Relaxed structures: Imma Ca3GeO(121) on F-43m GaAs(110)

1 cell of Ca3GeO(121) on 3 of GaAs(110), with [1-11] along [1-1-2]; the film is strained by +4.2% and +3.9% in the plane and −1.7% along its normal. The learned potential PET-MAD placed the film on the substrate, for up to three pairs of terminations. DFT then relaxed up to 6 Å on each side of the interface, with the rest of the substrate held and the rest of the film rigid, and the same atoms of each slab alone.

The interface (36 As, 42 Ca, 36 Ga, 14 Ge and 14 O atoms), relaxed in r2SCAN+rVV10:
142
Lattice="3.9949 5.6497 0 -7.9899 5.6497 0 0 0 60.48" pbc="T T F"
As -0.008 1.229 7.528
As -4.003 6.878 7.528
As -0.008 6.878 7.528
Ga -2.005 2.421 8.197
Ga -6 8.071 8.197
Ga -2.005 8.071 8.197
Ga -0.001 0.015 9.681
Ga -3.996 5.665 9.681
Ga -0.001 5.665 9.681
As -5.995 4.246 9.781
As -2 4.246 9.781
As 1.995 4.246 9.781
As -0.001 1.387 11.747
As -3.996 7.037 11.747
As -0.001 7.037 11.747
Ga -1.998 2.811 11.778
Ga -5.993 8.46 11.778
Ga -1.998 8.46 11.778
Ga 0 0 13.76
As -5.992 4.237 13.76
As -1.998 4.237 13.76
As 1.998 4.237 13.76
Ga -3.995 5.65 13.76
Ga 0 5.65 13.76
As 0 1.412 15.758
Ga -1.998 2.825 15.758
Ga 1.998 2.825 15.758
As -3.995 7.062 15.758
As 0 7.062 15.758
Ga -1.998 8.475 15.758
Ga 0 0 17.755
As -5.992 4.237 17.755
As -1.998 4.237 17.755
As 1.998 4.237 17.755
Ga -3.995 5.65 17.755
Ga 0 5.65 17.755
As 0 1.412 19.753
Ga -1.998 2.825 19.753
Ga 1.998 2.825 19.753
As -3.995 7.062 19.753
As 0 7.062 19.753
Ga -1.998 8.475 19.753
Ga 0 0 21.75
As -5.992 4.237 21.75
As -1.998 4.237 21.75
As 1.998 4.237 21.75
Ga -3.995 5.65 21.75
Ga 0 5.65 21.75
As 0 1.412 23.748
Ga -1.998 2.825 23.748
Ga 1.998 2.825 23.748
As -3.995 7.062 23.748
As 0 7.062 23.748
Ga -1.998 8.475 23.748
As 1.966 4.214 25.722
As -6.009 4.264 25.71
As -1.976 4.261 25.714
Ga -3.995 5.651 25.717
Ga 0.028 5.67 25.762
Ga 3.943 5.662 25.815
As -4.055 7.268 27.635
Ga -1.872 8.463 27.645
Ga -1.938 2.808 27.656
Ga 1.758 2.881 27.75
As 0.076 7.017 27.811
As -0.053 1.246 27.954
Ga -4.02 5.31 28.949
As -1.979 4.353 29.636
As -1.823 9.742 29.727
As 1.814 3.945 29.895
Ga 0.008 5.792 30.063
Ga -4.003 10.661 30.104
Ca -1.469 1.804 30.897
Ca -2.927 7.473 30.932
Ca -6.244 7.342 32.216
Ge -0.161 7.104 32.319
O -4.087 6.167 32.365
O -0.325 2.975 32.47
Ca -2.074 4.601 32.552
Ge -4.062 10.466 32.604
Ca -5.219 4.38 33.453
Ca 1.022 4.55 33.624
Ca -1.055 1.794 34.178
Ca -3.441 7.287 34.185
Ca -0.267 7.218 35.473
O -2.147 8.771 35.501
Ge -2.174 4.526 35.6
O 1.795 5.938 35.585
Ge -6.135 7.419 35.564
Ca -4.058 10.318 35.642
Ca 0.767 4.366 37.003
Ca -4.915 4.58 37.006
Ca -1.436 1.692 37.333
Ca -3.125 7.562 37.336
Ca -6.288 7.218 38.72
O -0.187 3.137 38.802
O -4.182 5.961 38.802
Ge -0.197 7.374 38.795
Ge -4.174 10.204 38.804
Ca -2.078 4.709 38.885
Ca -5.24 4.365 40.269
Ca 1.062 4.58 40.272
Ca -1.142 1.912 40.602
Ca -3.448 7.341 40.599
Ca -0.31 7.217 41.986
Ge -2.191 4.553 42.07
O 1.795 5.96 42.068
Ge -6.204 7.373 42.061
O -2.199 8.786 42.068
Ca -4.09 10.358 42.151
Ca 0.738 4.364 43.535
Ca -4.945 4.579 43.538
Ca -1.465 1.691 43.865
Ca -3.154 7.561 43.868
O -0.216 3.136 45.334
O -4.212 5.96 45.334
Ca -6.317 7.216 45.252
Ge -0.226 7.373 45.327
Ge -4.203 10.202 45.336
Ca -2.107 4.707 45.417
Ca -5.269 4.364 46.801
Ca 1.033 4.578 46.804
Ca -1.171 1.911 47.134
Ca -3.477 7.34 47.131
Ca -0.343 7.22 48.545
Ge -2.207 4.55 48.581
O 1.79 5.982 48.563
Ge -6.229 7.369 48.57
O -2.253 8.784 48.563
Ca -4.109 10.377 48.639
Ca 0.756 4.349 49.93
Ca -4.989 4.599 49.934
Ca -1.457 1.679 50.55
Ca -3.232 7.6 50.551
Ca -6.328 7.282 51.747
Ge -0.306 7.375 51.741
O -0.074 3.417 51.827
Ca -2.164 4.7 51.771
O -4.418 5.734 51.82
Ge -4.246 10.274 51.764
Ca -5.548 4.12 53.02
Ca 1.077 5.01 53.025

The strained slab of Imma Ca3GeO(121) alone (42 Ca, 14 Ge and 14 O atoms), relaxed in r2SCAN+rVV10:
70
Lattice="3.9949 5.6497 0 -7.9899 5.6497 0 0 0 35.84" pbc="T T F"
Ca -1.54 1.278 6.957
Ca -2.9 7.82 6.958
O -0.376 2.867 8.156
Ca -2.133 4.62 8.23
O -4.022 6.201 8.16
Ca -6.254 7.267 8.198
Ge -0.219 7.316 8.224
Ge -4.158 10.218 8.243
Ca -5.225 4.377 9.437
Ca 0.966 4.595 9.433
Ca -1.156 1.891 10.037
Ca -3.4 7.295 10.036
Ge -2.189 4.549 11.4
O 1.766 5.941 11.418
Ca -0.301 7.231 11.353
Ge -6.21 7.36 11.386
O -2.182 8.794 11.416
Ca -4.112 10.321 11.451
Ca 0.734 4.363 12.855
Ca -4.948 4.577 12.858
Ca -1.469 1.689 13.185
Ca -3.158 7.559 13.188
Ca -6.321 7.215 14.572
Ge -0.23 7.371 14.647
O -0.22 3.134 14.653
Ca -2.111 4.706 14.736
O -4.216 5.958 14.654
Ge -4.207 10.201 14.656
Ca -5.273 4.362 16.121
Ca 1.029 4.577 16.124
Ca -1.175 1.909 16.454
Ca -3.481 7.338 16.451
Ca -0.344 7.214 17.838
Ge -2.224 4.55 17.922
O 1.762 5.957 17.92
Ge -6.237 7.37 17.913
O -2.232 8.783 17.919
Ca -4.123 10.355 18.003
Ca 0.705 4.361 19.387
Ca -4.978 4.576 19.39
Ca -1.498 1.688 19.717
Ca -3.187 7.558 19.72
Ca -6.351 7.213 21.104
O -0.249 3.132 21.185
O -4.245 5.957 21.186
Ge -0.259 7.37 21.179
Ge -4.236 10.199 21.188
Ca -2.14 4.704 21.268
Ca -5.302 4.361 22.653
Ca 1 4.575 22.656
Ca -1.204 1.907 22.985
Ca -3.51 7.337 22.983
Ge -2.24 4.547 24.433
O 1.757 5.979 24.414
Ca -0.376 7.217 24.397
Ge -6.262 7.366 24.422
O -2.286 8.781 24.415
Ca -4.142 10.374 24.49
Ca 0.723 4.346 25.782
Ca -5.022 4.596 25.786
Ca -1.49 1.676 26.402
Ca -3.265 7.597 26.403
Ca -2.197 4.697 27.622
Ca -6.361 7.279 27.598
Ge -0.339 7.371 27.592
Ge -4.279 10.27 27.616
O -0.107 3.414 27.679
O -4.451 5.73 27.672
Ca -5.581 4.116 28.872
Ca 1.043 5.007 28.876

The interface (36 As, 42 Ca, 36 Ga, 14 Ge and 14 O atoms), relaxed in r2SCAN+rVV10:
142
Lattice="3.9949 5.6497 0 -7.9899 5.6497 0 0 0 60.48" pbc="T T F"
As -0.008 1.229 7.358
As -4.003 6.878 7.358
As -0.008 6.878 7.358
Ga -2.005 2.421 8.027
Ga -6 8.071 8.027
Ga -2.005 8.071 8.027
Ga -0.001 0.015 9.512
Ga -3.996 5.665 9.512
Ga -0.001 5.665 9.512
As -5.995 4.246 9.612
As -2 4.246 9.612
As 1.995 4.246 9.612
As -0.001 1.387 11.577
Ga -1.998 2.811 11.609
As -3.996 7.037 11.577
As -0.001 7.037 11.577
Ga -5.993 8.46 11.609
Ga -1.998 8.46 11.609
Ga 0 0 13.591
As -5.992 4.237 13.591
As -1.998 4.237 13.591
As 1.998 4.237 13.591
Ga -3.995 5.65 13.591
Ga 0 5.65 13.591
As 0 1.412 15.588
Ga -1.998 2.825 15.588
Ga 1.998 2.825 15.588
As -3.995 7.062 15.588
As 0 7.062 15.588
Ga -1.998 8.475 15.588
Ga 0 0 17.586
As -5.992 4.237 17.586
As -1.998 4.237 17.586
As 1.998 4.237 17.586
Ga -3.995 5.65 17.586
Ga 0 5.65 17.586
As 0 1.412 19.583
Ga -1.998 2.825 19.583
Ga 1.998 2.825 19.583
As -3.995 7.062 19.583
As 0 7.062 19.583
Ga -1.998 8.475 19.583
Ga 0 0 21.581
As -5.992 4.237 21.581
As -1.998 4.237 21.581
As 1.998 4.237 21.581
Ga -3.995 5.65 21.581
Ga 0 5.65 21.581
As 0 1.412 23.578
Ga -1.998 2.825 23.578
Ga 1.998 2.825 23.578
As -3.995 7.062 23.578
As 0 7.062 23.578
Ga -1.998 8.475 23.578
As 1.996 4.24 25.539
As -1.981 4.271 25.536
Ga -0.023 0.02 25.607
Ga -3.998 5.637 25.553
Ga 0.027 5.679 25.621
As -2.01 9.879 25.577
Ga -1.893 2.789 27.439
Ga 1.846 2.817 27.489
As -4.018 7.154 27.542
Ga -1.883 8.459 27.569
As -0.003 1.252 27.684
As 0.094 7.005 27.708
Ga -4.075 5.187 28.914
As -1.969 4.22 29.517
As 1.653 3.731 29.702
As -1.913 9.641 29.761
Ga 0.104 5.634 29.94
Ca -1.088 1.555 30.443
Ga -4.206 9.876 30.615
Ca -2.464 7.034 30.953
Ca -5.905 6.683 31.972
O -3.806 5.577 32.346
Ge 0.185 6.589 32.34
O -0.061 2.246 32.35
Ca -1.93 3.977 32.473
Ge -3.894 9.333 32.848
Ca -0.971 0.835 33.802
Ca -4.941 3.878 33.797
Ca 1.092 3.629 33.856
Ca -3.143 6.745 34.071
Ca -0.014 6.517 35.49
Ge -2.001 3.85 35.576
O 2.051 5.251 35.617
Ge -5.981 6.624 35.556
O -1.923 8.029 35.625
Ca -3.835 9.624 35.773
Ca -0.993 1.247 37.045
Ca -3.089 6.533 37.042
Ca -4.876 3.564 37.372
Ca 1.221 3.929 37.375
O 0.064 2.398 38.841
O -3.93 5.224 38.84
Ca -6.039 6.481 38.759
Ge 0.068 6.627 38.834
Ge -3.929 9.47 38.843
Ca -1.818 3.965 38.924
Ca -1.088 0.869 40.308
Ca -2.987 6.883 40.311
Ca 1.121 3.55 40.638
Ca -4.767 3.915 40.641
Ca -0.042 6.467 42.025
Ge -1.927 3.806 42.109
O 2.067 5.21 42.106
Ge -5.92 6.612 42.1
O -1.929 8.034 42.107
Ca -3.811 9.601 42.19
Ca -0.985 1.219 43.577
Ca -3.081 6.505 43.574
Ca -4.868 3.536 43.904
Ca 1.23 3.901 43.907
Ca -6.031 6.453 45.291
O 0.073 2.37 45.373
O -3.922 5.196 45.372
Ge 0.076 6.598 45.366
Ge -3.92 9.442 45.375
Ca -1.81 3.937 45.456
Ca -1.079 0.841 46.84
Ca -2.978 6.855 46.843
Ca 1.129 3.522 47.17
Ca -4.759 3.887 47.173
O 2.079 5.16 48.601
Ca -0.052 6.414 48.569
Ge -5.857 6.569 48.642
O -1.908 8.034 48.597
Ge -1.871 3.732 48.653
Ca -3.779 9.617 48.668
Ca 1.18 3.64 50.16
Ca -4.693 3.666 50.159
Ca -1.103 0.992 50.44
Ca -3.002 6.732 50.431
Ge 0.027 6.561 51.77
Ge -3.914 9.465 51.791
Ca -1.823 3.932 51.907
Ca -6.024 6.452 51.874
O 0.284 2.657 51.965
O -4.118 4.884 51.958
Ca -1.272 8.893 53.14
Ca 1.461 4.263 53.152

The strained slab of Imma Ca3GeO(121) alone (42 Ca, 14 Ge and 14 O atoms), relaxed in r2SCAN+rVV10:
70
Lattice="3.9949 5.6497 0 -7.9899 5.6497 0 0 0 35.84" pbc="T T F"
Ca 2.691 6.16 6.866
Ca -2.567 7.173 6.869
O -0.115 2.112 8.059
Ca -1.837 3.941 8.148
O -3.706 5.533 8.057
Ca -5.992 6.513 8.101
Ge 0.065 6.607 8.228
Ge -3.876 9.509 8.245
Ca -4.853 3.721 9.604
Ca 1.226 3.765 9.577
Ca -3.101 6.721 9.847
Ca -0.974 1.094 9.85
Ge -5.95 6.674 11.346
Ge -1.965 3.841 11.364
O 2.077 5.251 11.419
Ca -0.036 6.473 11.355
O -1.926 8.034 11.42
Ca -3.806 9.623 11.464
Ca -0.977 1.241 12.86
Ca -3.073 6.526 12.857
Ca -4.86 3.558 13.187
Ca 1.237 3.923 13.189
Ca -6.023 6.475 14.574
Ge 0.084 6.62 14.649
O 0.08 2.392 14.656
Ca -1.802 3.959 14.738
O -3.914 5.217 14.655
Ge -3.913 9.464 14.658
Ca -1.072 0.863 16.123
Ca -2.971 6.876 16.126
Ca 1.137 3.544 16.453
Ca -4.751 3.909 16.455
Ca -0.026 6.461 17.84
Ge -1.911 3.8 17.924
O 2.082 5.203 17.921
Ge -5.904 6.606 17.915
O -1.913 8.027 17.922
Ca -3.795 9.595 18.004
Ca -0.969 1.213 19.392
Ca -3.065 6.498 19.389
Ca -4.852 3.53 19.718
Ca 1.246 3.895 19.721
Ca -6.015 6.447 21.106
O 0.089 2.364 21.188
O -3.906 5.189 21.187
Ge 0.092 6.592 21.181
Ge -3.904 9.436 21.19
Ca -1.794 3.931 21.27
Ca -1.063 0.835 22.655
Ca -2.962 6.848 22.658
Ca 1.145 3.516 22.984
Ca -4.743 3.881 22.987
O 2.094 5.154 24.416
Ca -0.036 6.407 24.384
O -1.893 8.027 24.412
Ge -1.855 3.725 24.468
Ge -5.841 6.563 24.457
Ca -3.763 9.611 24.482
Ca 1.196 3.634 25.975
Ca -4.677 3.66 25.974
Ca -2.987 6.726 26.246
Ca -1.087 0.985 26.255
Ge 0.042 6.555 27.585
Ge -3.898 9.459 27.605
Ca -1.808 3.926 27.722
Ca -6.008 6.446 27.688
O 0.3 2.651 27.78
O -4.102 4.877 27.773
Ca 1.477 4.256 28.966
Ca -1.256 8.886 28.955
